Relaxed surfaces of Cd4TeSe3 (Pmm2)

Miller indices refer to the conventional cell with roughly a = 4.5 Å, b = 9.0 Å, c = 6.3 Å. A slab's termination, or an adsorbate's site, needn't be the most stable one. Unless it was free, the lattice is the bulk crystal's, which may come from another functional.

A (010) slab (16 Cd, 12 Se and 4 Te atoms), relaxed in r2SCAN+rVV10:
32
Lattice="4.3912 0 0 0 12.3738 0 0 0 31.9514" pbc="T T F"
Te 2.196 10.562 6.893
Cd 0 11.809 7.853
Se 0 7.478 9.221
Cd 2.196 8.919 9.231
Se 0 1.479 9.512
Cd 2.196 2.729 10.11
Se 2.196 10.708 11.39
Cd 0 6.257 11.462
Se 2.196 4.694 11.719
Cd 0 12.145 11.7
Cd 2.196 9.201 13.549
Se 0 1.506 13.712
Se 0 7.712 13.697
Cd 2.196 3.024 13.794
Cd 0 6.337 15.944
Te 2.196 10.798 15.874
Cd 0 0.15 16.008
Te 2.196 4.611 16.078
Se 0 7.693 18.24
Cd 2.196 9.211 18.157
Se 0 1.525 18.254
Cd 2.196 3.014 18.402
Se 2.196 10.881 20.232
Cd 0 5.958 20.251
Cd 0 0.07 20.489
Se 2.196 4.521 20.562
Cd 2.196 8.916 21.841
Se 0 7.666 22.439
Se 0 1.291 22.73
Cd 2.196 2.732 22.72
Cd 0 5.622 24.098
Te 2.196 4.375 25.058

A (001) slab (24 Cd, 18 Se and 6 Te atoms), relaxed in r2SCAN+rVV10 with the first 28 atoms held:
48
Lattice="8.7824 0 0 0 8.7857 0 0 0 32.9408" pbc="T T F"
Se 0 2.271 11.885
Se 4.391 2.271 11.885
Se 0 6.514 11.885
Se 4.391 6.514 11.885
Cd 2.196 2.298 13.377
Cd 6.587 2.298 13.377
Cd 2.196 6.487 13.377
Cd 6.587 6.487 13.377
Te 2.196 0 14.976
Te 6.587 0 14.976
Se 2.196 4.393 14.984
Se 6.587 4.393 14.984
Cd 0 4.393 16.468
Cd 4.391 4.393 16.468
Cd 0 0 16.704
Cd 4.391 0 16.704
Se 0 2.271 18.072
Se 4.391 2.271 18.072
Se 0 6.514 18.072
Se 4.391 6.514 18.072
Cd 2.196 2.298 19.564
Cd 6.587 2.298 19.564
Cd 2.196 6.487 19.564
Cd 6.587 6.487 19.564
Te 2.196 0 21.163
Te 6.587 0 21.163
Se 2.196 4.393 21.171
Se 6.587 4.393 21.171
Cd 2.196 2.182 8.605
Cd 6.587 6.604 8.605
Te 6.587 0.437 8.698
Te 2.196 8.349 8.698
Se 6.587 4.151 8.753
Se 2.196 4.635 8.753
Cd 0 4.393 10.279
Cd 4.391 4.393 10.279
Cd 0 0 10.469
Cd 4.391 0 10.469
Cd 0 4.393 22.688
Cd 4.391 4.393 22.688
Cd 0 0 22.905
Cd 4.391 0 22.905
Se 0.255 2.263 24.332
Se 4.136 2.263 24.332
Se 4.646 6.523 24.332
Se 8.527 6.523 24.332
Cd 6.587 2.298 24.441
Cd 2.196 6.488 24.441

A (100) slab (24 Cd, 18 Se and 6 Te atoms), relaxed in r2SCAN+rVV10:
48
Lattice="8.7857 0 0 0 12.3738 0 0 0 27.5536" pbc="T T F"
Te 0 1.638 6.802
Se 4.393 1.661 7.097
Cd 2.235 2.773 7.849
Cd 6.551 2.773 7.849
Cd 0 12.208 9.029
Se 2.253 10.866 9.132
Se 6.533 10.866 9.132
Cd 4.393 0.01 9.183
Se 2.256 4.875 9.458
Se 6.529 4.875 9.458
Cd 0 6.031 10.01
Cd 4.393 6.208 10.125
Te 0 1.684 11.333
Se 4.393 1.721 11.412
Cd 2.288 9.786 11.443
Cd 6.498 9.786 11.443
Cd 2.277 3.263 11.71
Cd 6.508 3.263 11.71
Te 0 8.113 11.735
Se 4.393 8.128 11.785
Cd 0 0.126 13.645
Cd 4.393 0.334 13.637
Se 2.263 4.909 13.778
Se 6.522 4.909 13.778
Se 2.263 11.096 13.776
Se 6.522 11.096 13.776
Cd 0 6.313 13.909
Cd 4.393 6.521 13.917
Te 0 1.926 15.818
Se 4.393 1.942 15.769
Cd 2.277 9.45 15.843
Cd 6.508 9.45 15.843
Cd 2.288 3.599 16.111
Cd 6.498 3.599 16.111
Se 4.393 7.908 16.141
Te 0 7.871 16.22
Cd 4.393 0.022 17.428
Cd 0 12.218 17.544
Se 2.256 11.062 18.095
Se 6.529 11.062 18.095
Se 2.253 4.679 18.422
Se 6.533 4.679 18.422
Cd 4.393 6.197 18.37
Cd 0 6.021 18.525
Cd 2.235 8.96 19.705
Cd 6.551 8.96 19.705
Se 4.393 7.848 20.457
Te 0 7.824 20.751
